Relaxed structures from a DFT study of PF2O adsorbed on Ru(0001)

They can include metastable forms and reference structures, such as a clean host or a free molecule. Learned potentials proposed many of the starting structures, and made any amorphous part.

A slab (F2OPRu64), relaxed in rev-vdW-DF2 with the first 32 atoms held:
68
Lattice="10.8425 0 0 -5.4212 9.3898 0 0 0 22.5" pbc="T T F"
Ru 0 1.565 6
Ru 2.711 1.565 6
Ru 5.421 1.565 6
Ru 8.132 1.565 6
Ru -1.355 3.912 6
Ru 1.355 3.912 6
Ru 4.066 3.912 6
Ru 6.777 3.912 6
Ru -2.711 6.26 6
Ru 0 6.26 6
Ru 2.711 6.26 6
Ru 5.421 6.26 6
Ru -4.066 8.607 6
Ru -1.355 8.607 6
Ru 1.355 8.607 6
Ru 4.066 8.607 6
Ru 1.355 0.783 8.138
Ru 4.066 0.783 8.138
Ru 6.777 0.783 8.138
Ru 9.487 0.783 8.138
Ru 0 3.13 8.138
Ru 2.711 3.13 8.138
Ru 5.421 3.13 8.138
Ru 8.132 3.13 8.138
Ru -1.355 5.477 8.138
Ru 1.355 5.477 8.138
Ru 4.066 5.477 8.138
Ru 6.777 5.477 8.138
Ru -2.711 7.825 8.138
Ru 0 7.825 8.138
Ru 2.711 7.825 8.138
Ru 5.421 7.825 8.138
Ru 6.785 3.896 10.247
Ru 0.007 1.563 10.266
Ru 2.713 1.559 10.271
Ru 5.425 1.56 10.272
Ru 8.142 1.561 10.278
Ru -1.353 3.911 10.268
Ru 1.361 3.908 10.268
Ru 4.077 3.912 10.27
Ru -2.699 6.256 10.256
Ru 0.006 6.255 10.274
Ru 2.719 6.256 10.272
Ru 5.427 6.257 10.265
Ru -4.065 8.604 10.272
Ru -1.346 8.605 10.273
Ru 1.363 8.599 10.277
Ru 4.072 8.61 10.273
Ru 1.37 0.802 12.329
Ru 4.066 0.781 12.329
Ru 6.78 0.78 12.331
Ru 9.479 0.806 12.329
Ru 0 3.132 12.333
Ru 2.712 3.129 12.331
Ru 5.421 3.114 12.327
Ru 8.139 3.125 12.331
Ru 4.034 5.447 12.328
Ru -1.342 5.475 12.332
Ru 1.357 5.475 12.331
Ru -2.67 7.847 12.322
Ru 0.006 7.818 12.335
Ru 2.694 7.831 12.327
Ru 6.782 5.463 12.39
Ru 5.42 7.834 12.361
P 6.338 6.206 14.495
O 5.575 7.555 14.461
F 5.49 5.271 15.461
F -3.289 6.437 15.49

A slab (F2OPRu64), relaxed in rev-vdW-DF2 with the first 32 atoms held:
68
Lattice="10.8425 0 0 -5.4212 9.3898 0 0 0 22.5" pbc="T T F"
Ru 0 1.565 6
Ru 2.711 1.565 6
Ru 5.421 1.565 6
Ru 8.132 1.565 6
Ru -1.355 3.912 6
Ru 1.355 3.912 6
Ru 4.066 3.912 6
Ru 6.777 3.912 6
Ru -2.711 6.26 6
Ru 0 6.26 6
Ru 2.711 6.26 6
Ru 5.421 6.26 6
Ru -4.066 8.607 6
Ru -1.355 8.607 6
Ru 1.355 8.607 6
Ru 4.066 8.607 6
Ru 1.355 0.783 8.138
Ru 4.066 0.783 8.138
Ru 6.777 0.783 8.138
Ru 9.487 0.783 8.138
Ru 0 3.13 8.138
Ru 2.711 3.13 8.138
Ru 5.421 3.13 8.138
Ru 8.132 3.13 8.138
Ru -1.355 5.477 8.138
Ru 1.355 5.477 8.138
Ru 4.066 5.477 8.138
Ru 6.777 5.477 8.138
Ru -2.711 7.825 8.138
Ru 0 7.825 8.138
Ru 2.711 7.825 8.138
Ru 5.421 7.825 8.138
Ru 0.008 1.556 10.274
Ru 2.716 1.557 10.275
Ru 5.418 1.568 10.251
Ru 8.15 1.567 10.251
Ru -1.349 3.909 10.274
Ru 1.362 3.905 10.279
Ru 4.074 3.909 10.274
Ru 6.784 3.905 10.264
Ru -2.703 6.256 10.267
Ru 0 6.256 10.268
Ru 2.723 6.257 10.269
Ru 5.428 6.256 10.268
Ru -4.058 8.599 10.275
Ru -1.346 8.599 10.282
Ru 1.362 8.607 10.252
Ru 4.067 8.601 10.284
Ru 1.358 0.774 12.333
Ru 4.046 0.792 12.33
Ru 9.515 0.793 12.33
Ru -0.002 3.118 12.332
Ru 2.721 3.118 12.331
Ru 5.417 3.141 12.328
Ru 8.141 3.143 12.329
Ru 1.356 5.433 12.314
Ru -1.365 5.465 12.329
Ru 4.081 5.465 12.328
Ru 6.778 5.474 12.334
Ru -2.718 7.818 12.333
Ru 5.434 7.817 12.331
Ru 6.782 0.834 12.375
Ru 0.023 7.801 12.357
Ru 2.693 7.8 12.358
O 1.356 7.742 14.208
P 1.357 9.309 14.43
F 5.595 0.163 15.458
F 7.959 0.161 15.46
